Relaxed structures from a DFT study of these cases:
- W on In's site near the interface of amorphous Al2O3 on amorphous In3GaZn2O8
- W on In's site with added H near the interface of amorphous Al2O3 on amorphous In3GaZn2O8

They can include metastable forms and reference structures, such as a clean host or a free molecule. Learned potentials proposed many of the starting structures, and made any amorphous part.

A periodic cell (Al52Ga10In29O158WZn20, charge +3), relaxed in r2SCAN:
270
Lattice="11 0 0 0 11 0 0 0 26.1985" pbc="T T T"
O 0.327 10.046 0.213
O 7.532 9.458 0.266
In 8.22 3.523 0.375
O 5.429 7.104 0.383
In 2.539 3.714 0.613
Zn 3.603 0.316 0.74
Zn 6.92 0.236 0.774
O 9.175 5.201 0.963
Ga 5.691 5.26 0.979
O 6.006 3.224 1.108
In 3.432 7.433 1.118
In 9.402 9.112 1.074
O 1.303 7.718 1.167
O 3.827 5.192 1.404
In 0.062 6.014 1.403
Zn 0.045 2.405 1.617
O 9.178 2.24 1.672
O 3.266 9.657 1.725
O 3.291 2.018 1.887
Zn 1.331 9.716 1.96
O 1.023 3.967 2.269
O 5.841 0.123 2.404
O 9.445 7.486 2.39
O 0.86 0.785 2.564
O 8.854 10.525 2.567
In 5.337 2.135 2.74
O 6.491 5.694 2.671
Zn 8.426 5.744 2.677
O 3.966 7.247 3.165
Zn 4.092 5.157 3.395
Ga 10.318 0.102 3.513
Ga 2.338 1.544 3.458
Zn 8.868 2.745 3.488
O 0.56 6.504 3.619
O 0.232 9.441 3.632
In 4.27 9.47 3.554
O 7.158 1.986 3.907
O 9.414 4.526 3.983
Ga 10.193 7.738 4.092
In 7.256 10.721 4.104
O 4.684 3.497 4.186
O 6.133 8.955 4.22
O 3.527 0.363 4.277
In 0.623 4.429 4.313
Zn 2.307 7.108 4.258
In 6.362 6.901 4.509
O 10.04 1.537 4.594
O 2.639 5.279 4.823
O 1.762 2.566 4.893
O 8.507 7.142 4.973
O 2.917 8.704 5.198
Zn 1.161 9.499 5.372
O 8.835 10.209 5.545
In 6.3 2.885 5.588
O 6.813 5 5.644
O 10.814 8.114 5.897
Zn 4.31 0.508 6.024
O 6.352 0.54 5.974
In 8.919 5.046 6.011
In 3.14 3.856 6.157
O 5.158 6.937 6.243
O 0.055 4.84 6.317
In 9.12 1.096 6.439
Zn 1.161 1.568 6.514
O 4.521 2.369 6.637
O 8.109 3.005 6.759
In 8.831 8.435 6.751
O 1.219 10.64 6.88
Zn 0.347 6.577 7.044
In 3.838 8.222 7.067
Zn 5.836 5.474 7.279
O 10.608 1.895 7.563
O 9.302 6.487 7.632
O 4.332 10.264 7.586
O 2.104 2.85 7.74
O 1.729 7.766 7.889
O 7.17 8.823 7.937
In 6.416 10.818 7.977
O 4.168 4.704 8.071
Ga 0.873 9.481 8.232
O 8.311 0.624 8.373
In 3.985 2.557 8.71
In 7.738 2.821 8.828
O 10.135 9.234 8.903
O 5.928 1.725 9.013
In 0.381 3.065 9.038
O 6.783 4.948 8.978
Zn 8.635 5.693 9.236
O 4.399 7.923 9.155
O 9.442 3.942 9.671
In 6.538 8.064 9.736
In 3.902 10.043 9.744
Zn 2.161 7.507 9.817
O 3.293 1.024 9.931
O 1.777 9.659 9.854
In 4.764 5.317 10.007
In 9.326 0.129 10.083
O 6.028 10.043 10.316
O 10.867 1.427 10.424
O 1.752 3.837 10.42
O 8.453 7.232 10.51
Ga 10.091 8.142 10.476
Zn 1.541 0.536 10.62
O 0.429 6.935 10.678
O 4.575 3.346 10.768
O 7.963 1.772 10.873
Zn 5.951 1.872 11.023
O 3.131 6.334 11.024
O 5.964 6.629 11.278
Ga 2.941 2.939 11.616
O 9.739 9.631 11.589
In 9.226 3.133 11.691
In 1.328 5.363 11.86
O 3.721 9.453 11.912
Zn 7.768 6.431 12.224
Zn 5.53 10.33 12.238
O 2.188 1.391 12.294
In 4.385 7.437 12.338
O 10.924 3.602 12.596
O 5.5 1.122 12.748
O 8.063 4.611 12.72
O 2.836 4.228 12.935
O 5.962 8.756 13.29
Ga 10.265 9.876 13.353
O 10.27 0.763 13.51
Ga 1 1.515 13.649
In 2.584 9.523 13.658
O 0.55 5.794 13.813
O 8.164 7.627 13.761
O 0.589 8.635 13.769
O 3.266 7.504 13.992
O 5.708 3.699 14.249
Al 10.974 4.198 14.241
Ga 6.013 1.834 14.336
Al 7.495 4.102 14.321
O 7.842 2.321 14.434
Zn 3.898 4.346 14.453
O 1.596 0.043 14.607
W 7.121 8.762 14.742
O 0.975 2.884 14.845
Al 0.651 7.185 14.829
O 9.133 9.767 14.85
O 6.636 10.508 15.046
O 9.553 4.384 15.274
In 9.239 1.092 15.389
O 7.302 5.515 15.441
O 3.135 9.34 15.739
O 10.151 7.264 15.821
Al 3.485 7.587 15.849
O 5.877 7.758 15.786
O 4.123 5.848 15.886
Al 8.971 5.941 16
O 5.349 1.537 16.067
O 1.838 6.799 16.078
O 3.083 3.573 16.281
Al 1.941 10.525 16.317
Al 5.8 5.786 16.416
Al 9.768 8.941 16.363
Al 1.298 2.629 16.627
O 8.043 8.489 16.637
Al 2.364 5.202 16.734
O 10.495 2.046 16.803
Al 6.289 0.227 16.873
O 2.168 1.146 16.912
O 0.312 9.725 16.876
O 8.099 0.327 16.962
Al 4.556 2.851 17.034
O 0.705 4.347 17.033
Al 9.869 3.688 17.288
O 5.743 4.161 17.271
O 5.532 9.754 17.469
O 8.154 2.956 17.623
O 8.942 5.265 17.623
Al 6.549 8.235 17.582
O 3.854 7.701 17.821
O 6.596 6.417 17.936
Al 7.322 4.447 18.078
O 2.591 10.213 18.181
Al 8.06 1.395 18.371
Al 4.08 9.353 18.369
O 4.096 2.111 18.53
O 2.58 5.332 18.476
O 6.384 0.955 18.674
Al 0.856 9.608 18.662
Al 2.531 1.121 18.773
O 1.435 2.601 18.762
O 10.207 3.52 19.133
Al 1.138 4.39 19.123
Al 2.798 6.958 19.073
O 1.378 7.995 19.184
O 10.164 9.098 19.222
O 6.83 8.459 19.305
O 0.793 0.238 19.492
O 9.303 0.943 19.498
Al 10.88 1.885 19.502
O 0.077 5.77 19.461
Al 7.222 6.739 19.726
O 7.517 4.711 19.827
Al 5.085 1.526 19.914
Al 9.461 5.043 19.917
Al 10.672 7.441 19.914
O 8.934 6.804 20.034
O 4.498 9.367 20.108
Al 9.428 10.325 20.248
O 3.361 0.801 20.423
Al 6.277 9.698 20.481
O 3.496 6.732 20.684
O 5.921 2.809 20.94
O 1.825 4.278 20.904
O 5.98 6.306 20.913
O 7.941 10.052 21.036
O 5.765 0.35 21.167
O 0.411 1.907 21.237
Al 6.162 4.559 21.3
Al 0.887 0.194 21.428
Al 3.655 10.295 21.445
O 1.929 9.77 21.462
O 9.838 4.632 21.608
O 0.103 7.429 21.638
Al 2.906 5.428 21.695
O 10.344 10.415 21.724
Al 4.898 7.431 21.793
Al 1.321 3.075 22.095
O 6.148 8.729 22.055
Al 6.555 1.631 22.238
O 4.345 4.522 22.247
Al 1.635 8.147 22.394
Al 0.07 5.756 22.524
O 3.537 8.429 22.601
O 8.184 2.289 22.671
Al 7.58 9.552 22.69
O 7.174 4.818 22.81
O 1.856 6.302 22.813
O 2.703 2.366 22.983
Al 8.825 4.1 22.97
O 4.002 10.935 23.176
O 0.613 4.046 23.334
O 0.981 0.38 23.379
Al 10.444 10.009 23.427
O 7.029 0.072 23.516
Al 4.115 3.285 23.475
O 8.983 8.893 23.511
O 5.556 2.266 23.637
O 5.064 6.698 23.572
Al 2.623 0.792 23.81
O 9.755 5.86 23.758
O 0.717 8.8 23.873
Al 6.483 5.799 24.127
Al 4.08 8.04 24.233
Al 8.562 1.529 24.253
Al 5.399 10.883 24.294
Al 9.203 7.354 24.433
O 9.831 0.329 24.578
O 9.339 3.335 24.605
O 7.478 7.127 24.799
O 5.336 9.177 24.828
Al 0.064 3.824 24.969
O 3.976 3.355 25.254
Al 0.528 0.579 25.367
O 2.767 7.991 25.353
O 2.348 0.513 25.49
Al 5.665 2.592 25.548
O 6.432 4.627 25.456
O 7.433 1.795 25.616
Al 0.97 8.382 25.63
O 5.168 0.778 25.82
O 10.225 7.731 25.812
Al 6.501 8.24 25.799
O 0.513 2.312 25.859
O 0.985 4.948 25.967

A periodic cell (Al52Ga10In29O158WZn20, charge +1, net moment 2 μB), relaxed in r2SCAN:
270
Lattice="11 0 0 0 11 0 0 0 26.1985" pbc="T T T"
O 7.546 9.481 0.229
O 0.338 10.065 0.199
In 8.225 3.532 0.405
In 2.552 3.741 0.639
O 5.532 7.156 0.594
Zn 6.968 0.249 0.816
Zn 3.607 0.334 0.773
O 9.226 5.194 0.987
Ga 5.721 5.269 1.036
O 5.973 3.193 1.141
In 3.464 7.454 1.101
In 9.403 9.117 1.065
O 1.317 7.732 1.156
O 3.846 5.218 1.409
In 0.093 6.024 1.418
Zn 0.043 2.427 1.625
O 9.175 2.243 1.695
O 3.268 9.668 1.727
O 3.283 2.036 1.901
Zn 1.333 9.719 1.958
O 1.033 3.982 2.27
O 5.844 0.119 2.409
O 9.441 7.501 2.387
O 8.842 10.538 2.543
O 0.852 0.789 2.552
O 6.523 5.629 2.733
Zn 8.453 5.747 2.692
In 5.316 2.125 2.781
O 3.942 7.258 3.167
Zn 4.094 5.184 3.408
Ga 10.307 0.103 3.501
Ga 2.324 1.541 3.459
Zn 8.858 2.748 3.513
O 0.554 6.511 3.611
O 0.225 9.446 3.623
In 4.272 9.46 3.56
O 7.151 1.986 3.917
O 9.429 4.523 3.997
Ga 10.185 7.744 4.096
In 7.252 10.713 4.115
O 4.678 3.523 4.205
O 6.141 8.939 4.207
O 3.544 0.378 4.257
In 0.625 4.434 4.323
Zn 2.297 7.123 4.271
In 6.377 6.891 4.532
O 10.041 1.531 4.587
O 2.627 5.291 4.819
O 1.76 2.571 4.884
O 8.517 7.137 4.977
O 2.915 8.723 5.201
Zn 1.151 9.501 5.372
O 8.847 10.191 5.528
In 6.306 2.889 5.604
O 6.824 5.002 5.663
O 10.821 8.107 5.892
Zn 4.309 0.499 6.02
O 6.349 0.518 5.967
In 8.929 5.031 6.032
In 3.157 3.866 6.145
O 5.139 6.936 6.249
O 0.066 4.837 6.328
In 9.132 1.074 6.438
Zn 1.172 1.567 6.506
O 4.521 2.359 6.619
O 8.128 2.988 6.739
In 8.839 8.43 6.771
O 1.195 10.641 6.878
Zn 0.349 6.574 7.061
In 3.832 8.236 7.083
Zn 5.851 5.493 7.295
O 10.614 1.904 7.541
O 9.313 6.48 7.636
O 4.31 10.285 7.59
O 2.111 2.854 7.715
O 1.722 7.769 7.888
O 7.148 8.801 7.924
In 6.414 10.805 7.978
O 4.177 4.694 8.056
Ga 0.861 9.479 8.236
O 8.321 0.607 8.362
In 3.985 2.551 8.688
In 7.754 2.813 8.815
O 10.126 9.211 8.908
O 5.928 1.717 8.972
In 0.386 3.073 9.015
O 6.815 4.897 8.952
Zn 8.643 5.688 9.247
O 4.352 7.97 9.185
O 9.46 3.933 9.669
Zn 2.184 7.493 9.807
In 6.524 8.082 9.754
In 3.886 10.084 9.761
O 1.759 9.68 9.855
O 3.253 1.073 9.955
In 4.794 5.266 9.999
In 9.311 0.098 10.096
O 6.023 10.085 10.293
O 10.835 1.446 10.411
O 1.777 3.792 10.404
O 8.472 7.237 10.511
Ga 10.12 8.133 10.509
Zn 1.492 0.524 10.629
O 0.457 6.916 10.683
O 4.605 3.313 10.761
O 7.96 1.736 10.861
Zn 5.965 1.826 10.972
O 3.133 6.282 11.007
O 5.969 6.565 11.221
Ga 2.965 2.86 11.57
O 9.816 9.635 11.615
In 9.274 3.054 11.672
In 1.344 5.316 11.849
O 3.7 9.481 11.905
Zn 7.766 6.361 12.156
O 2.188 1.342 12.31
In 4.362 7.433 12.267
Zn 5.576 10.305 12.269
O 10.944 3.637 12.575
O 5.471 1.129 12.711
O 8.076 4.557 12.681
O 2.842 4.142 12.915
O 5.96 8.609 13.063
O 10.234 0.878 13.379
Ga 10.372 9.953 13.372
Ga 0.971 1.536 13.621
In 2.579 9.51 13.64
O 8.265 7.563 13.727
O 0.623 8.588 13.733
O 0.618 5.761 13.847
O 3.298 7.485 13.985
Ga 6.001 1.941 14.23
Al 10.943 4.203 14.229
O 5.744 3.779 14.25
Al 7.587 4.141 14.333
Zn 3.917 4.405 14.385
O 7.826 2.328 14.461
W 7.012 8.465 14.644
O 1.456 10.993 14.58
Al 0.687 7.175 14.829
O 0.914 2.873 14.85
O 9.406 9.949 14.94
O 6.602 10.285 14.861
O 9.453 4.419 15.168
In 9.232 1.057 15.359
O 7.272 5.591 15.432
O 3.125 9.351 15.722
O 10.181 7.241 15.827
Al 3.553 7.581 15.819
O 4.071 5.764 15.892
O 5.685 7.666 15.874
O 5.342 1.486 15.957
Al 8.955 5.958 16.006
O 1.866 6.812 16.095
O 3.049 3.507 16.291
Al 9.773 8.924 16.327
Al 1.884 10.495 16.286
Al 6.253 0.024 16.441
Al 5.762 5.784 16.432
Al 1.264 2.619 16.618
O 8.035 8.413 16.567
Al 2.357 5.17 16.684
O 10.434 2.035 16.807
O 7.918 0.362 16.913
O 2.115 1.113 16.892
O 0.325 9.685 16.921
Al 4.562 2.803 16.966
O 0.652 4.329 17.021
O 5.731 4.135 17.26
Al 9.805 3.617 17.381
O 5.521 9.768 17.421
O 8.893 5.191 17.602
Al 6.557 8.229 17.552
O 8.065 2.887 17.82
O 3.836 7.71 17.815
O 6.579 6.406 17.976
Al 7.269 4.433 18.142
O 2.608 10.222 18.207
Al 7.938 1.257 18.427
O 2.546 5.306 18.431
Al 4.088 9.355 18.351
O 4.213 1.988 18.462
Al 2.546 1.101 18.735
O 1.451 2.592 18.744
Al 0.843 9.622 18.671
Al 2.707 6.952 18.961
Al 1.113 4.388 19.107
O 6.459 0.604 19.152
O 10.226 3.515 19.179
O 1.331 8.002 19.156
O 6.855 8.532 19.277
O 10.148 9.114 19.259
O 9.339 0.912 19.431
O 0.05 5.778 19.448
O 0.817 0.232 19.52
Al 10.898 1.865 19.515
Al 7.21 6.794 19.738
O 7.491 4.76 19.881
Al 9.442 5.057 19.947
Al 10.662 7.457 19.916
Al 5.066 1.542 19.99
O 8.925 6.824 20.039
O 4.525 9.346 20.131
Al 6.366 9.986 20.316
Al 9.465 10.357 20.282
O 3.334 0.88 20.419
O 3.426 6.785 20.553
O 1.835 4.317 20.892
O 5.913 6.394 20.887
O 5.914 2.833 20.968
O 7.958 10.229 21.083
O 0.455 1.921 21.244
Al 6.108 4.634 21.34
Al 4.815 7.766 21.325
O 5.553 0.363 21.38
Al 0.956 0.209 21.464
O 2.054 9.822 21.521
Al 3.775 10.468 21.496
O 9.831 4.649 21.625
O 0.131 7.451 21.628
Al 2.93 5.505 21.651
O 10.416 10.414 21.732
O 6.159 8.796 21.962
Al 1.357 3.11 22.095
O 4.345 4.571 22.198
Al 6.503 1.67 22.322
Al 1.677 8.174 22.395
Al 0.089 5.774 22.531
O 3.604 8.306 22.581
O 8.161 2.297 22.69
Al 7.534 9.588 22.676
O 7.165 4.86 22.828
O 1.87 6.318 22.799
O 2.745 2.425 23.003
Al 8.804 4.109 22.972
O 0.621 4.063 23.333
O 3.959 10.921 23.294
O 1.007 0.434 23.413
Al 10.434 10.014 23.435
Al 4.124 3.405 23.517
O 8.962 8.914 23.476
O 6.988 0.09 23.558
O 5.566 2.392 23.683
O 9.781 5.892 23.761
Al 2.635 0.872 23.882
O 0.728 8.822 23.859
O 4.971 6.442 24.022
Al 6.516 5.769 24.228
Al 4.108 7.906 24.213
Al 8.558 1.549 24.275
Al 9.21 7.385 24.422
Al 5.384 10.799 24.359
O 9.825 0.338 24.566
O 9.328 3.362 24.597
O 7.512 7.124 24.834
O 5.349 9.094 24.814
Al 0.054 3.856 24.97
O 3.984 3.389 25.294
O 2.78 8.031 25.34
Al 0.518 0.609 25.374
O 2.332 0.614 25.555
O 7.443 1.791 25.647
Al 5.661 2.58 25.588
O 6.555 4.611 25.564
Al 0.99 8.405 25.624
O 5.165 0.766 25.829
O 10.238 7.768 25.791
Al 6.515 8.218 25.83
O 0.449 2.337 25.859
O 1.002 4.963 25.962

A periodic cell (Al52Ga10In29O158WZn20, charge +2, net moment 1 μB), relaxed in r2SCAN:
270
Lattice="11 0 0 0 11 0 0 0 26.1985" pbc="T T T"
O 0.331 10.049 0.204
O 7.536 9.462 0.251
In 8.209 3.533 0.379
O 5.42 7.107 0.367
In 2.536 3.712 0.616
Zn 3.612 0.315 0.744
Zn 6.946 0.246 0.78
O 9.173 5.212 0.948
Ga 5.684 5.263 0.975
O 6 3.224 1.099
In 3.424 7.434 1.117
In 9.403 9.113 1.075
O 1.296 7.718 1.159
O 3.822 5.196 1.394
In 0.065 6.007 1.413
Zn 0.039 2.395 1.623
O 9.171 2.245 1.662
O 3.264 9.655 1.718
O 3.283 2.019 1.877
Zn 1.329 9.723 1.963
O 1.016 3.963 2.263
O 5.841 0.129 2.383
O 9.442 7.485 2.382
O 8.849 10.538 2.547
O 0.854 0.779 2.564
In 5.33 2.135 2.739
O 6.489 5.699 2.654
Zn 8.423 5.746 2.673
O 3.955 7.245 3.158
Zn 4.093 5.166 3.394
Ga 10.304 0.093 3.528
Ga 2.333 1.544 3.456
Zn 8.861 2.748 3.485
O 0.556 6.498 3.606
O 0.224 9.435 3.623
In 4.26 9.465 3.558
O 7.153 1.99 3.897
O 9.41 4.532 3.973
Ga 10.188 7.73 4.089
In 7.248 10.726 4.098
O 4.685 3.505 4.171
O 6.136 8.952 4.189
O 3.54 0.373 4.259
In 0.619 4.421 4.314
Zn 2.3 7.107 4.267
In 6.361 6.902 4.513
O 10.041 1.55 4.581
O 2.632 5.276 4.811
O 1.765 2.567 4.89
O 8.505 7.144 4.964
O 2.909 8.711 5.188
Zn 1.149 9.496 5.373
O 8.852 10.216 5.513
In 6.295 2.892 5.583
O 6.806 5.009 5.639
O 10.814 8.105 5.886
Zn 4.304 0.516 6.019
O 6.348 0.538 5.96
In 8.915 5.044 6.011
In 3.135 3.876 6.171
O 5.138 6.942 6.236
O 0.053 4.84 6.312
In 9.12 1.101 6.431
Zn 1.172 1.565 6.513
O 4.516 2.376 6.625
O 8.11 3.01 6.744
In 8.834 8.443 6.746
O 1.215 10.637 6.878
Zn 0.34 6.575 7.056
In 3.826 8.232 7.072
Zn 5.834 5.491 7.283
O 10.612 1.894 7.55
O 9.301 6.489 7.626
O 4.319 10.279 7.581
O 2.103 2.853 7.738
O 1.719 7.768 7.889
O 7.16 8.825 7.915
In 6.41 10.822 7.971
O 4.166 4.705 8.07
Ga 0.867 9.483 8.238
O 8.307 0.635 8.361
In 3.985 2.558 8.706
In 7.729 2.827 8.82
O 10.127 9.23 8.903
O 5.918 1.72 9.01
In 0.374 3.067 9.029
O 6.786 4.94 8.973
Zn 8.633 5.697 9.234
O 4.374 7.944 9.166
O 9.447 3.946 9.669
In 6.535 8.063 9.724
In 3.893 10.065 9.744
Zn 2.181 7.505 9.814
O 3.268 1.048 9.946
O 1.768 9.669 9.861
In 4.781 5.308 10.014
In 9.3 0.119 10.086
O 6.031 10.049 10.306
O 10.837 1.435 10.427
O 1.746 3.82 10.426
O 8.464 7.226 10.517
Ga 10.101 8.136 10.477
Zn 1.508 0.533 10.622
O 0.449 6.936 10.685
O 4.58 3.341 10.779
O 7.952 1.771 10.878
Zn 5.956 1.883 11.028
O 3.14 6.322 11.033
O 5.975 6.625 11.295
Ga 2.94 2.907 11.603
O 9.75 9.623 11.599
In 9.242 3.125 11.674
In 1.341 5.352 11.853
O 3.73 9.461 11.921
Zn 7.777 6.419 12.218
Zn 5.548 10.333 12.216
O 2.178 1.367 12.302
In 4.388 7.445 12.328
O 10.931 3.552 12.626
O 8.086 4.602 12.74
O 5.497 1.118 12.757
O 2.821 4.193 12.938
O 5.99 8.773 13.292
Ga 10.271 9.872 13.356
O 10.265 0.758 13.532
Ga 0.989 1.528 13.65
In 2.587 9.54 13.658
O 0.547 5.786 13.808
O 8.161 7.588 13.796
O 0.597 8.637 13.791
O 3.28 7.517 13.996
Al 10.984 4.19 14.25
Ga 6.011 1.816 14.345
O 5.694 3.686 14.254
Al 7.467 4.091 14.313
Zn 3.888 4.334 14.444
O 7.834 2.322 14.465
O 1.591 0.051 14.618
W 7.129 8.757 14.743
Al 0.655 7.176 14.827
O 9.127 9.751 14.849
O 0.984 2.883 14.868
O 6.639 10.507 15.069
O 9.595 4.378 15.327
In 9.245 1.094 15.4
O 7.31 5.488 15.458
O 10.161 7.258 15.829
Al 3.486 7.587 15.842
O 5.888 7.749 15.792
O 3.136 9.342 15.75
O 4.125 5.845 15.889
Al 8.978 5.937 16.009
O 5.35 1.531 16.08
O 1.844 6.79 16.077
O 3.091 3.568 16.292
Al 1.939 10.527 16.319
Al 5.802 5.782 16.418
Al 9.772 8.934 16.361
Al 1.306 2.626 16.642
Al 2.382 5.2 16.739
O 8.054 8.483 16.654
O 10.504 2.041 16.825
Al 6.301 0.218 16.869
O 2.176 1.142 16.925
O 0.311 9.725 16.884
O 8.113 0.324 16.974
Al 4.562 2.846 17.042
O 0.724 4.344 17.064
Al 9.876 3.693 17.279
O 5.742 4.16 17.282
O 5.539 9.75 17.478
O 8.158 2.958 17.626
O 8.946 5.271 17.64
Al 6.556 8.231 17.584
O 3.856 7.699 17.823
O 6.597 6.412 17.941
Al 7.325 4.448 18.078
O 2.592 10.21 18.193
Al 8.064 1.398 18.374
Al 4.082 9.351 18.367
O 4.101 2.109 18.54
O 2.592 5.332 18.483
O 6.39 0.953 18.677
Al 0.858 9.608 18.666
Al 2.535 1.116 18.781
O 1.444 2.598 18.775
O 10.213 3.522 19.132
Al 1.138 4.392 19.111
Al 2.8 6.96 19.074
O 1.379 7.994 19.184
O 10.167 9.099 19.232
O 6.831 8.454 19.309
O 0.791 0.238 19.497
O 9.304 0.949 19.507
Al 10.882 1.887 19.5
O 0.081 5.774 19.46
Al 7.223 6.735 19.728
O 7.517 4.71 19.83
Al 5.091 1.522 19.918
Al 9.464 5.044 19.908
Al 10.672 7.442 19.916
O 8.934 6.805 20.038
O 4.499 9.365 20.109
Al 9.431 10.329 20.251
O 3.363 0.796 20.431
Al 6.279 9.697 20.479
O 3.495 6.737 20.686
O 5.925 2.807 20.941
O 1.822 4.283 20.905
O 5.979 6.304 20.911
O 7.943 10.049 21.034
O 5.771 0.349 21.166
O 0.41 1.91 21.238
Al 6.164 4.557 21.298
Al 0.888 0.197 21.432
Al 3.652 10.287 21.449
O 1.925 9.767 21.458
O 9.839 4.634 21.603
O 0.104 7.429 21.638
Al 2.906 5.43 21.693
O 10.344 10.421 21.728
Al 4.898 7.433 21.79
Al 1.319 3.079 22.093
O 6.15 8.727 22.053
Al 6.559 1.629 22.241
O 4.345 4.522 22.241
Al 1.634 8.148 22.395
Al 0.07 5.757 22.521
O 3.538 8.435 22.6
O 8.187 2.293 22.67
Al 7.579 9.554 22.689
O 7.174 4.823 22.807
O 1.858 6.304 22.813
O 2.703 2.371 22.98
Al 8.827 4.11 22.968
O 4.002 10.938 23.173
O 0.61 4.049 23.334
O 0.988 0.382 23.375
Al 10.443 10.012 23.429
O 7.024 0.072 23.509
Al 4.117 3.288 23.472
O 8.983 8.896 23.507
O 5.557 2.271 23.632
O 5.059 6.698 23.564
O 9.748 5.865 23.748
Al 2.627 0.799 23.811
O 0.717 8.803 23.869
Al 6.48 5.803 24.125
Al 4.08 8.039 24.234
Al 8.576 1.549 24.256
Al 5.399 10.883 24.294
Al 9.199 7.357 24.431
O 9.836 0.337 24.573
O 9.34 3.342 24.602
O 7.473 7.132 24.791
O 5.336 9.177 24.82
Al 0.065 3.826 24.972
O 3.974 3.357 25.248
O 2.763 7.992 25.346
Al 0.534 0.581 25.369
O 6.429 4.631 25.45
O 2.353 0.52 25.489
Al 5.662 2.59 25.546
O 7.435 1.8 25.609
Al 0.967 8.384 25.63
O 5.167 0.781 25.812
O 10.221 7.74 25.803
Al 6.5 8.245 25.798
O 0.51 2.313 25.857
O 0.986 4.952 25.962
